Relaxed structures from a DFT study of interstitial C at the coincidence interface of Si-terminated NiSi2(111) with Si-terminated 3C-SiC(111)

They can include metastable forms and reference structures, such as a clean host or a free molecule. Learned potentials proposed many of the starting structures, and made any amorphous part.

A periodic cell (C53Ni36Si124), relaxed in r2SCAN with the first 53 atoms held:
213
Lattice="11.424 0 0 -5.712 9.8935 0 0 0 22.908" pbc="T T T"
Ni 3.898 2.085 0.01
Ni 7.672 2.325 0.01
Ni 5.577 5.473 0.01
Ni 0.246 2.235 0.47
Ni -3.891 8.561 0.47
Ni 3.656 8.981 0.47
Ni -1.801 5.4 0.63
Ni 1.938 5.625 0.63
Ni -0.126 8.751 0.63
Si 2.005 0.93 0.915
Si 9.618 1.262 0.915
Si 5.524 7.69 0.915
Si 5.745 1.11 0.989
Si 3.809 4.361 0.989
Si 7.593 4.412 0.989
Si 0.129 4.414 1.189
Si -1.945 7.572 1.189
Si 1.827 7.79 1.189
Si -5.708 9.89 19.834
Si 3.042 0.821 20.099
Si 6.178 1.5 20.095
Si 9.194 2.215 20.099
Si 0.776 2.957 20.073
Si 3.931 3.791 20.095
Si 7.038 4.592 20.095
Si -1.379 5.365 20.126
Si 1.758 6.009 20.126
Si 4.911 6.846 20.099
Si -3.531 7.741 20.073
Si -0.368 8.403 20.126
Si 2.766 9.079 20.073
C 9.785 0.465 20.57
C 1.231 1.185 20.57
C 6.131 8.233 20.57
C 4.431 2.074 20.747
C 7.415 2.792 20.747
C -1.005 3.548 20.674
C 2.133 4.172 20.678
C 5.301 5.017 20.747
C -3.157 5.958 20.678
C 0.004 6.592 20.711
C 3.144 7.24 20.674
C -2.128 8.987 20.674
C 1.035 9.646 20.678
Si -5.708 9.89 22.236
Si 5.716 3.294 22.285
Si -1.512 3.404 22.504
Si 1.989 3.573 22.499
Si -3.604 6.383 22.499
Si 3.522 6.873 22.504
Si -1.999 9.499 22.504
Si 1.626 9.821 22.499
Si 0.004 6.592 22.613
Si 3.822 2.182 2.426
Si 7.618 2.234 2.425
Si 5.68 5.505 2.407
Si 0.027 2.213 2.693
Si -3.833 8.763 2.684
Si 3.769 8.838 2.691
Si -1.884 5.489 2.816
Si 1.896 5.551 2.82
Si -0.048 8.784 2.819
Ni 5.723 1.153 3.337
Ni 3.841 4.374 3.312
Ni 7.549 4.411 3.319
Ni 1.983 1.101 3.358
Ni 9.457 1.185 3.377
Ni 5.662 7.624 3.358
Ni 0.015 4.404 3.546
Ni -1.95 7.679 3.556
Ni 1.883 7.739 3.566
Si 11.409 0.001 4.04
Si 1.942 3.295 4.138
Si 5.706 3.309 4.087
Si 7.59 0.048 4.217
Si 9.486 3.341 4.172
Si 3.785 6.596 4.185
Si 7.566 6.582 4.207
Si -1.89 9.891 4.194
Si -0.02 6.614 4.312
Si 3.822 4.443 5.646
Si 1.897 1.115 5.711
Si 5.671 1.126 5.681
Si 9.457 1.125 5.734
Si 7.594 4.42 5.659
Si 5.697 7.694 5.722
Si -0.008 4.415 5.83
Si -1.949 7.708 5.849
Si 1.879 7.749 5.86
Ni 11.381 0.007 6.291
Ni 5.708 3.33 6.376
Ni 1.939 3.384 6.423
Ni -1.932 3.36 6.479
Ni 3.77 6.639 6.507
Ni -1.92 9.882 6.516
Ni 7.505 0.019 6.575
Ni -0.032 6.622 6.643
Ni 7.629 6.568 6.559
Si 3.812 2.216 7.113
Si 0.005 2.154 7.176
Si 7.583 2.247 7.158
Si 5.666 5.501 7.162
Si 1.902 5.55 7.345
Si -3.939 8.85 7.322
Si 3.821 8.891 7.344
Si -1.912 5.499 7.428
Si -0.089 8.813 7.466
Si 5.657 3.333 8.73
Si 1.963 3.372 8.732
Si 9.499 3.321 8.808
Si 3.748 6.714 8.846
Si 7.458 0.052 8.935
Si 7.594 6.524 8.909
Si -2.049 9.855 8.899
Si -0.034 6.647 8.976
Ni 3.82 2.191 9.316
Ni 0.019 2.215 9.383
Ni 7.537 2.286 9.364
Ni 5.619 5.489 9.372
Ni -3.953 8.699 9.604
Ni 1.928 5.636 9.717
Ni 3.658 8.938 9.681
Ni -1.818 5.404 9.85
Ni -0.213 8.77 9.893
Si 0.162 4.331 10.243
Si -0.016 0.05 10.3
Si 5.678 1.218 10.277
Si 9.392 1.385 10.301
Si 3.821 4.307 10.262
Si 7.471 4.404 10.266
Si 5.484 7.532 10.316
Si 1.822 7.847 10.442
Si 2.108 1.448 10.492
Si -2.157 7.606 10.45
C 0.927 2.839 11.011
Si -1.327 5.288 12.45
Si -0.42 8.406 12.426
Si 1.788 6.061 12.471
Si 6.114 1.495 12.585
Si 9.234 2.164 12.583
Si 3.938 3.849 12.595
Si 7.082 4.534 12.586
Si 4.945 6.88 12.582
Si -3.385 7.63 12.588
Si 2.635 9.013 12.566
Si 3.001 0.816 12.652
Si -5.693 9.891 12.663
Si 0.837 2.988 12.765
C 0.005 6.588 13.053
C 9.652 0.406 13.223
C 4.368 2.062 13.194
C 7.473 2.735 13.167
C -0.935 3.524 13.196
C 2.177 4.314 13.219
C 5.323 5.078 13.165
C -3.039 5.821 13.177
C 3.146 7.28 13.171
C 6.259 8.122 13.209
C -2.148 8.946 13.184
C 0.894 9.616 13.161
C 1.287 1.252 13.358
Si 0.008 6.585 15.009
Si 9.656 0.456 15.097
Si 4.387 2.04 15.098
Si 7.474 2.758 15.081
Si -0.917 3.548 15.081
Si 2.195 4.324 15.104
Si 5.303 5.072 15.081
Si -3.047 5.826 15.077
Si 3.108 7.311 15.063
Si 6.212 8.106 15.094
Si -2.16 8.899 15.074
Si 0.89 9.614 15.067
Si 1.311 1.256 15.178
C 4.856 0.259 15.694
C 7.907 0.981 15.696
C -0.478 1.773 15.68
C 2.632 2.549 15.722
C 5.723 3.292 15.692
C 8.775 4.048 15.701
C 0.42 4.819 15.675
C 3.538 5.562 15.704
C 6.629 6.332 15.694
C -1.728 7.109 15.665
C 1.337 7.83 15.657
C 4.421 8.573 15.656
C -3.907 9.379 15.698
Si -0.478 1.773 17.545
Si 4.419 8.58 17.532
Si 4.846 0.256 17.593
Si 7.911 0.978 17.588
Si 2.623 2.55 17.604
Si 5.721 3.292 17.596
Si 8.781 4.048 17.597
Si 0.416 4.817 17.585
Si 3.534 5.569 17.598
Si 6.626 6.343 17.589
Si -1.732 7.116 17.582
Si 1.338 7.831 17.576
Si -3.919 9.395 17.555
C -5.705 9.884 18.012
C 3.091 0.79 18.195
C 6.156 1.512 18.204
C 9.192 2.262 18.195
C 0.828 3.033 18.175
C 3.962 3.805 18.209
C 7.04 4.559 18.206
C -1.337 5.338 18.213
C 1.761 6.052 18.211
C 4.874 6.819 18.191
C -3.482 7.645 18.18
C -0.403 8.376 18.209
C 2.676 9.079 18.168

A periodic cell (C53Ni36Si124), relaxed in r2SCAN with the first 53 atoms held:
213
Lattice="11.424 0 0 -5.712 9.8935 0 0 0 22.908" pbc="T T T"
Ni 3.898 2.085 0.01
Ni 7.672 2.325 0.01
Ni 5.577 5.473 0.01
Ni 0.246 2.235 0.47
Ni -3.891 8.561 0.47
Ni 3.656 8.981 0.47
Ni -1.801 5.4 0.63
Ni 1.938 5.625 0.63
Ni -0.126 8.751 0.63
Si 2.005 0.93 0.915
Si 9.618 1.262 0.915
Si 5.524 7.69 0.915
Si 5.745 1.11 0.989
Si 3.809 4.361 0.989
Si 7.593 4.412 0.989
Si 0.129 4.414 1.189
Si -1.945 7.572 1.189
Si 1.827 7.79 1.189
Si -5.708 9.89 19.834
Si 3.042 0.821 20.099
Si 6.178 1.5 20.095
Si 9.194 2.215 20.099
Si 0.776 2.957 20.073
Si 3.931 3.791 20.095
Si 7.038 4.592 20.095
Si -1.379 5.365 20.126
Si 1.758 6.009 20.126
Si 4.911 6.846 20.099
Si -3.531 7.741 20.073
Si -0.368 8.403 20.126
Si 2.766 9.079 20.073
C 9.785 0.465 20.57
C 1.231 1.185 20.57
C 6.131 8.233 20.57
C 4.431 2.074 20.747
C 7.415 2.792 20.747
C -1.005 3.548 20.674
C 2.133 4.172 20.678
C 5.301 5.017 20.747
C -3.157 5.958 20.678
C 0.004 6.592 20.711
C 3.144 7.24 20.674
C -2.128 8.987 20.674
C 1.035 9.646 20.678
Si -5.708 9.89 22.236
Si 5.716 3.294 22.285
Si -1.512 3.404 22.504
Si 1.989 3.573 22.499
Si -3.604 6.383 22.499
Si 3.522 6.873 22.504
Si -1.999 9.499 22.504
Si 1.626 9.821 22.499
Si 0.004 6.592 22.613
Si 3.839 2.182 2.429
Si 7.639 2.219 2.427
Si 5.693 5.497 2.428
Si 0.058 2.202 2.689
Si -3.818 8.77 2.685
Si 3.789 8.83 2.673
Si -1.858 5.477 2.82
Si 1.924 5.543 2.814
Si -0.027 8.784 2.814
Ni 5.745 1.142 3.347
Ni 9.498 1.147 3.347
Ni 3.85 4.364 3.344
Ni 7.581 4.386 3.333
Ni 5.658 7.645 3.334
Ni 2.005 1.107 3.378
Ni 0.052 4.386 3.537
Ni -1.927 7.682 3.533
Ni 1.92 7.745 3.53
Si 0.022 0.005 4.089
Si -1.886 3.291 4.141
Si 5.718 3.294 4.105
Si 7.563 6.589 4.125
Si 7.632 0.045 4.198
Si 1.957 3.285 4.207
Si 0.02 6.608 4.244
Si 3.805 6.594 4.187
Si -1.872 9.89 4.206
Si 1.959 1.134 5.742
Si 5.718 1.112 5.691
Si 9.539 1.08 5.708
Si 3.841 4.426 5.685
Si 7.625 4.374 5.659
Si 5.706 7.717 5.696
Si 0.049 4.38 5.814
Si -1.934 7.707 5.811
Si 1.934 7.75 5.808
Ni 0.063 0.022 6.385
Ni -1.848 3.259 6.427
Ni 5.723 3.301 6.407
Ni 7.588 6.579 6.409
Ni 7.589 0.015 6.544
Ni 0.034 6.624 6.519
Ni 3.801 6.64 6.515
Ni -1.881 9.865 6.546
Ni 1.96 3.376 6.551
Si -1.924 5.48 7.094
Si 5.703 5.492 7.138
Si 3.842 2.195 7.17
Si 7.638 2.237 7.157
Si 3.896 8.897 7.336
Si 0.094 2.145 7.4
Si 1.938 5.558 7.377
Si -3.854 8.765 7.403
Si 0.012 8.798 7.384
Si -1.782 3.208 8.742
Si 5.732 3.309 8.753
Si 7.527 6.528 8.751
Si 0.012 6.631 8.794
Si 7.56 0.036 8.901
Si 2.038 3.387 8.896
Si 3.755 6.759 8.863
Si -1.926 9.815 8.892
Ni -2.029 5.366 9.26
Ni 5.591 5.483 9.343
Ni 3.905 2.164 9.369
Ni 7.64 2.266 9.372
Ni 3.803 8.986 9.638
Ni 1.932 5.695 9.786
Ni -3.772 8.553 9.807
Ni -0.102 8.734 9.805
Ni 0.25 2.344 9.854
Si 7.472 4.415 10.217
Si 5.776 1.178 10.271
Si 3.853 4.333 10.262
Si 0.03 4.567 10.27
Si 5.545 7.488 10.349
Si 0.061 0.015 10.364
Si 2.228 1.034 10.372
Si 9.497 1.42 10.353
Si -1.836 7.344 10.444
Si 1.941 7.931 10.463
C -1.335 5.576 11.009
Si 0.782 3.034 12.533
Si 1.764 6.071 12.468
Si -0.425 8.374 12.485
Si 2.993 0.808 12.609
Si 6.111 1.48 12.589
Si 9.211 2.179 12.605
Si 3.942 3.844 12.571
Si 7.082 4.549 12.579
Si 4.923 6.88 12.6
Si -3.456 7.651 12.581
Si 2.611 9.011 12.589
Si -1.371 5.331 12.747
Si 5.707 9.877 12.682
C 2.152 4.295 13.131
C 9.63 0.411 13.228
C 4.358 2.053 13.172
C 7.456 2.741 13.168
C -0.943 3.518 13.208
C 5.313 5.076 13.165
C 0.026 6.605 13.194
C 3.127 7.278 13.187
C 6.22 8.126 13.248
C -2.174 8.931 13.164
C 0.875 9.61 13.189
C 1.257 1.303 13.252
C -3.105 5.863 13.264
Si 9.641 0.457 15.102
Si 1.293 1.29 15.111
Si 4.376 2.038 15.082
Si 7.463 2.765 15.083
Si -0.907 3.53 15.092
Si 2.168 4.305 15.059
Si 5.287 5.07 15.082
Si -3.091 5.851 15.132
Si 0.025 6.607 15.082
Si 3.094 7.312 15.075
Si 6.188 8.112 15.116
Si -2.176 8.896 15.068
Si 0.878 9.617 15.088
C 4.84 0.26 15.691
C 7.896 0.988 15.701
C -0.482 1.767 15.677
C 2.619 2.549 15.696
C 5.71 3.291 15.69
C 8.77 4.053 15.701
C 0.418 4.814 15.685
C 3.514 5.549 15.684
C 6.594 6.34 15.729
C -1.741 7.119 15.693
C 1.341 7.846 15.703
C 4.402 8.577 15.669
C -3.924 9.404 15.668
Si -0.478 1.769 17.544
Si 4.408 8.582 17.541
Si -3.927 9.409 17.54
Si 4.836 0.259 17.592
Si 7.905 0.983 17.592
Si 2.614 2.549 17.589
Si 5.712 3.292 17.594
Si 8.777 4.049 17.599
Si 0.415 4.813 17.591
Si 3.519 5.562 17.589
Si 6.607 6.348 17.607
Si -1.741 7.124 17.596
Si 1.339 7.84 17.599
C 5.714 9.884 18.012
C 3.084 0.795 18.19
C 6.149 1.514 18.204
C 9.191 2.263 18.194
C 0.825 3.03 18.175
C 3.953 3.802 18.204
C 7.034 4.56 18.208
C -1.341 5.34 18.215
C 1.756 6.052 18.215
C 4.856 6.817 18.195
C -3.493 7.655 18.178
C -0.408 8.381 18.217
C 2.673 9.087 18.18

A periodic cell (C53Ni36Si124), relaxed in r2SCAN with the first 53 atoms held:
213
Lattice="11.424 0 0 -5.712 9.8935 0 0 0 22.908" pbc="T T T"
Ni 3.898 2.085 0.01
Ni 7.672 2.325 0.01
Ni 5.577 5.473 0.01
Ni 0.246 2.235 0.47
Ni -3.891 8.561 0.47
Ni 3.656 8.981 0.47
Ni -1.801 5.4 0.63
Ni 1.938 5.625 0.63
Ni -0.126 8.751 0.63
Si 2.005 0.93 0.915
Si 9.618 1.262 0.915
Si 5.524 7.69 0.915
Si 5.745 1.11 0.989
Si 3.809 4.361 0.989
Si 7.593 4.412 0.989
Si 0.129 4.414 1.189
Si -1.945 7.572 1.189
Si 1.827 7.79 1.189
Si -5.708 9.89 19.834
Si 3.042 0.821 20.099
Si 6.178 1.5 20.095
Si 9.194 2.215 20.099
Si 0.776 2.957 20.073
Si 3.931 3.791 20.095
Si 7.038 4.592 20.095
Si -1.379 5.365 20.126
Si 1.758 6.009 20.126
Si 4.911 6.846 20.099
Si -3.531 7.741 20.073
Si -0.368 8.403 20.126
Si 2.766 9.079 20.073
C 9.785 0.465 20.57
C 1.231 1.185 20.57
C 6.131 8.233 20.57
C 4.431 2.074 20.747
C 7.415 2.792 20.747
C -1.005 3.548 20.674
C 2.133 4.172 20.678
C 5.301 5.017 20.747
C -3.157 5.958 20.678
C 0.004 6.592 20.711
C 3.144 7.24 20.674
C -2.128 8.987 20.674
C 1.035 9.646 20.678
Si -5.708 9.89 22.236
Si 5.716 3.294 22.285
Si -1.512 3.404 22.504
Si 1.989 3.573 22.499
Si -3.604 6.383 22.499
Si 3.522 6.873 22.504
Si -1.999 9.499 22.504
Si 1.626 9.821 22.499
Si 0.004 6.592 22.613
Si 3.797 2.142 2.438
Si 7.596 2.193 2.42
Si 5.654 5.456 2.411
Si 0.01 2.158 2.687
Si -3.87 8.708 2.681
Si 3.741 8.784 2.676
Si -1.902 5.441 2.811
Si 1.886 5.51 2.817
Si -0.063 8.74 2.82
Ni 5.699 1.105 3.349
Ni 9.437 1.109 3.333
Ni 3.809 4.327 3.348
Ni 7.523 4.354 3.309
Ni 5.601 7.576 3.319
Ni 1.945 1.032 3.373
Ni 0.012 4.348 3.527
Ni -1.971 7.636 3.538
Ni 1.881 7.698 3.565
Si 5.678 3.255 4.111
Si 9.473 3.261 4.096
Si 7.513 6.54 4.116
Si 5.653 9.823 4.06
Si 1.916 3.219 4.159
Si 3.753 6.54 4.232
Si -1.913 9.842 4.206
Si 1.859 9.89 4.225
Si -0.024 6.564 4.261
Si 7.547 4.324 5.638
Si 1.859 1.005 5.725
Si 5.647 1.046 5.699
Si 9.426 1.01 5.703
Si 3.765 4.346 5.696
Si 5.613 7.604 5.688
Si -0.014 4.327 5.799
Si -1.974 7.631 5.814
Si 1.88 7.683 5.861
Ni 5.613 9.782 6.331
Ni 5.66 3.239 6.408
Ni 9.478 3.222 6.353
Ni 7.532 6.516 6.391
Ni 1.888 3.23 6.465
Ni -0.018 6.561 6.549
Ni -1.95 9.788 6.547
Ni 3.727 6.535 6.597
Ni 1.776 9.846 6.589
Si -1.976 5.43 7.122
Si -0.031 2.034 7.205
Si 3.784 2.124 7.16
Si 7.581 2.184 7.174
Si 5.67 5.41 7.179
Si 1.83 5.388 7.333
Si -3.965 8.708 7.283
Si -0.073 8.705 7.457
Si 3.754 8.805 7.466
Si -1.845 3.229 8.645
Si 1.91 3.164 8.821
Si 5.671 3.257 8.78
Si 7.43 6.494 8.757
Si -0.053 6.524 8.899
Si -2.035 9.701 8.888
Si 7.459 0.024 8.952
Si 3.596 6.608 8.95
Ni -2.035 5.548 9.295
Ni 3.837 2.045 9.361
Ni 7.615 2.296 9.386
Ni 5.515 5.418 9.375
Ni 0.026 2.052 9.469
Ni 1.787 5.337 9.634
Ni -4.032 8.651 9.567
Ni -0.191 8.675 9.898
Ni 3.492 8.846 9.913
Si 3.773 4.197 10.245
Si 2.081 0.988 10.29
Si 5.733 1.164 10.277
Si 5.423 7.443 10.325
Si 9.38 1.379 10.372
Si -2.187 7.554 10.353
Si 5.592 9.837 10.35
Si 0.068 4.026 10.509
Si 7.955 4.277 10.459
Si 1.714 7.511 10.472
C -1.609 4.713 10.988
Si -0.409 8.404 12.421
Si 1.769 6.171 12.54
Si 2.722 9.083 12.521
Si 2.995 0.839 12.573
Si 6.135 1.51 12.575
Si 9.263 2.22 12.637
Si 0.83 3.147 12.644
Si 3.951 3.88 12.583
Si 7.091 4.58 12.629
Si 4.948 6.901 12.605
Si -3.379 7.638 12.586
Si 0.021 0.025 12.674
Si -1.371 5.289 12.684
C -0.019 6.61 13.136
C -2.145 8.97 13.149
C 0.932 9.622 13.126
C 1.283 1.355 13.234
C 4.367 2.077 13.155
C 7.48 2.764 13.186
C 2.199 4.388 13.193
C 5.326 5.1 13.171
C 3.165 7.344 13.196
C 6.268 8.15 13.217
C 9.684 0.46 13.265
C -0.91 3.53 13.312
C -3.068 5.87 13.281
Si 0.912 9.628 15.049
Si 9.674 0.483 15.122
Si 1.313 1.316 15.108
Si 4.39 2.056 15.071
Si 7.482 2.78 15.096
Si -0.887 3.547 15.149
Si 2.199 4.353 15.093
Si 5.303 5.092 15.092
Si -3.063 5.861 15.142
Si 0.008 6.615 15.057
Si 3.12 7.349 15.077
Si 6.216 8.132 15.098
Si -2.155 8.924 15.053
C 4.868 0.277 15.671
C 7.916 1 15.7
C -0.454 1.781 15.705
C 2.637 2.575 15.697
C 5.723 3.307 15.69
C 8.783 4.067 15.728
C 0.434 4.843 15.704
C 3.54 5.587 15.704
C 6.615 6.358 15.725
C -1.732 7.143 15.694
C 1.347 7.856 15.675
C 4.431 8.599 15.675
C -3.904 9.427 15.66
Si 4.425 8.594 17.543
Si -3.915 9.421 17.534
Si 4.852 0.269 17.58
Si 7.914 0.989 17.591
Si -0.462 1.776 17.559
Si 2.626 2.562 17.589
Si 5.719 3.302 17.594
Si 8.783 4.059 17.612
Si 0.426 4.832 17.601
Si 3.534 5.582 17.599
Si 6.619 6.36 17.605
Si -1.732 7.138 17.595
Si 1.344 7.849 17.585
C -5.695 9.89 18.018
C 3.096 0.804 18.185
C 6.158 1.522 18.203
C 9.2 2.268 18.199
C 0.836 3.043 18.18
C 3.961 3.814 18.206
C 7.039 4.569 18.211
C -1.335 5.352 18.22
C 1.766 6.066 18.219
C 4.87 6.83 18.201
C -3.484 7.666 18.178
C -0.399 8.391 18.214
C 2.682 9.092 18.174

A periodic cell (C53Ni36Si124), relaxed in r2SCAN with the first 53 atoms held:
213
Lattice="11.424 0 0 -5.712 9.8935 0 0 0 22.908" pbc="T T T"
Ni 3.898 2.085 0.01
Ni 7.672 2.325 0.01
Ni 5.577 5.473 0.01
Ni 0.246 2.235 0.47
Ni -3.891 8.561 0.47
Ni 3.656 8.981 0.47
Ni -1.801 5.4 0.63
Ni 1.938 5.625 0.63
Ni -0.126 8.751 0.63
Si 2.005 0.93 0.915
Si 9.618 1.262 0.915
Si 5.524 7.69 0.915
Si 5.745 1.11 0.989
Si 3.809 4.361 0.989
Si 7.593 4.412 0.989
Si 0.129 4.414 1.189
Si -1.945 7.572 1.189
Si 1.827 7.79 1.189
Si -5.708 9.89 19.834
Si 3.042 0.821 20.099
Si 6.178 1.5 20.095
Si 9.194 2.215 20.099
Si 0.776 2.957 20.073
Si 3.931 3.791 20.095
Si 7.038 4.592 20.095
Si -1.379 5.365 20.126
Si 1.758 6.009 20.126
Si 4.911 6.846 20.099
Si -3.531 7.741 20.073
Si -0.368 8.403 20.126
Si 2.766 9.079 20.073
C 9.785 0.465 20.57
C 1.231 1.185 20.57
C 6.131 8.233 20.57
C 4.431 2.074 20.747
C 7.415 2.792 20.747
C -1.005 3.548 20.674
C 2.133 4.172 20.678
C 5.301 5.017 20.747
C -3.157 5.958 20.678
C 0.004 6.592 20.711
C 3.144 7.24 20.674
C -2.128 8.987 20.674
C 1.035 9.646 20.678
Si -5.708 9.89 22.236
Si 5.716 3.294 22.285
Si -1.512 3.404 22.504
Si 1.989 3.573 22.499
Si -3.604 6.383 22.499
Si 3.522 6.873 22.504
Si -1.999 9.499 22.504
Si 1.626 9.821 22.499
Si 0.004 6.592 22.613
Si 3.834 2.232 2.42
Si 7.63 2.28 2.413
Si 5.682 5.547 2.435
Si 0.051 2.295 2.685
Si -3.828 8.828 2.686
Si 3.778 8.91 2.68
Si -1.863 5.532 2.82
Si 1.908 5.609 2.82
Si -0.031 8.841 2.809
Ni 1.982 1.185 3.338
Ni 5.745 1.216 3.313
Ni 9.498 1.267 3.318
Ni 3.835 4.42 3.345
Ni 7.572 4.444 3.341
Ni 5.645 7.709 3.364
Ni -1.931 7.736 3.537
Ni 1.902 7.809 3.55
Ni 0.041 4.461 3.579
Si -0.002 0.103 4.056
Si 3.828 0.08 4.12
Si 7.643 0.137 4.129
Si 5.707 3.365 4.105
Si 7.56 6.645 4.136
Si -1.897 3.395 4.205
Si 1.944 3.365 4.23
Si 3.783 6.647 4.198
Si 0.007 6.674 4.295
Si 5.712 1.235 5.644
Si 1.919 1.277 5.71
Si 9.532 1.271 5.682
Si 3.813 4.524 5.693
Si 7.621 4.496 5.681
Si 5.673 7.825 5.709
Si -1.93 7.805 5.812
Si 1.895 7.852 5.833
Si 0.043 4.517 5.88
Ni 0.007 0.187 6.328
Ni 3.808 0.129 6.39
Ni 7.619 0.172 6.416
Ni 5.706 3.41 6.404
Ni -3.841 6.686 6.429
Ni -1.857 3.448 6.543
Ni 3.751 6.731 6.532
Ni 1.952 3.49 6.596
Ni -0.004 6.73 6.618
Si 7.623 2.355 7.142
Si 5.67 5.601 7.138
Si 3.832 2.289 7.18
Si -3.875 8.938 7.188
Si 0.01 8.973 7.216
Si -1.942 5.654 7.294
Si 3.864 9.008 7.251
Si 0.075 2.285 7.463
Si 1.867 5.673 7.484
Si 3.778 0.089 8.724
Si 7.66 0.244 8.764
Si 5.735 3.425 8.751
Si 7.483 6.681 8.751
Si -1.754 3.466 8.896
Si 3.721 6.849 8.878
Si 2.001 3.529 8.961
Si -0.077 6.812 9.044
Ni 7.677 2.442 9.343
Ni 3.898 2.282 9.392
Ni 5.58 5.584 9.355
Ni -3.952 8.879 9.43
Ni 0.074 9.062 9.432
Ni -2.036 5.629 9.55
Ni 3.856 9.115 9.52
Ni 0.253 2.492 9.95
Ni 1.871 5.824 9.932
Si 5.846 1.35 10.237
Si 9.468 1.509 10.331
Si 3.839 4.45 10.291
Si 7.455 4.549 10.252
Si 5.53 7.629 10.29
Si 0.039 0.168 10.365
Si 2.243 1.113 10.359
Si 1.992 8.128 10.362
Si -0.1 4.707 10.472
Si -2.53 7.621 10.562
C -0.865 8.27 10.834
Si 1.774 6.021 12.433
Si 0.798 2.971 12.515
Si 3.003 0.76 12.627
Si 6.11 1.462 12.585
Si 9.214 2.143 12.611
Si 3.948 3.823 12.572
Si 7.096 4.514 12.592
Si -1.235 5.234 12.586
Si 4.933 6.872 12.572
Si -0.464 8.326 12.62
Si 2.583 8.987 12.58
Si -3.442 7.557 12.696
Si 5.722 9.849 12.678
C 2.154 4.256 13.132
C 9.63 0.372 13.216
C 4.361 2.025 13.173
C 7.462 2.71 13.175
C -0.925 3.45 13.211
C 5.328 5.064 13.159
C -3.005 5.761 13.223
C 0.036 6.554 13.181
C 3.121 7.253 13.153
C 0.858 9.582 13.199
C 1.274 1.257 13.266
C 6.228 8.089 13.251
C -2.189 8.892 13.259
Si 9.646 0.428 15.095
Si 1.3 1.258 15.122
Si 4.381 2.015 15.087
Si 7.47 2.739 15.087
Si -0.901 3.496 15.09
Si 2.173 4.274 15.053
Si 5.298 5.052 15.074
Si -3.035 5.788 15.112
Si 0.021 6.555 15.076
Si 3.094 7.285 15.054
Si 6.191 8.085 15.12
Si -2.183 8.874 15.121
Si 0.878 9.596 15.095
C 4.843 0.242 15.711
C 7.901 0.962 15.703
C -0.476 1.735 15.677
C 2.625 2.524 15.701
C 5.716 3.272 15.688
C 8.786 4.012 15.714
C 0.424 4.779 15.689
C 3.52 5.528 15.673
C 6.627 6.308 15.703
C -1.73 7.083 15.702
C 1.339 7.815 15.687
C 4.403 8.548 15.665
C -3.93 9.378 15.694
Si -0.476 1.751 17.544
Si 4.408 8.564 17.537
Si 4.84 0.248 17.603
Si 7.909 0.966 17.594
Si 2.618 2.535 17.591
Si 5.715 3.281 17.593
Si 8.784 4.029 17.604
Si 0.42 4.793 17.592
Si 3.523 5.549 17.581
Si 6.622 6.329 17.593
Si -1.735 7.102 17.6
Si 1.34 7.821 17.591
Si -3.931 9.394 17.553
C 5.711 9.868 18.017
C 3.084 0.783 18.195
C 6.154 1.504 18.207
C 9.195 2.246 18.198
C 0.827 3.014 18.176
C 3.956 3.792 18.203
C 7.04 4.546 18.207
C -1.336 5.323 18.219
C 1.759 6.038 18.213
C 4.865 6.802 18.186
C -3.488 7.64 18.18
C -0.405 8.367 18.217
C 2.674 9.071 18.177
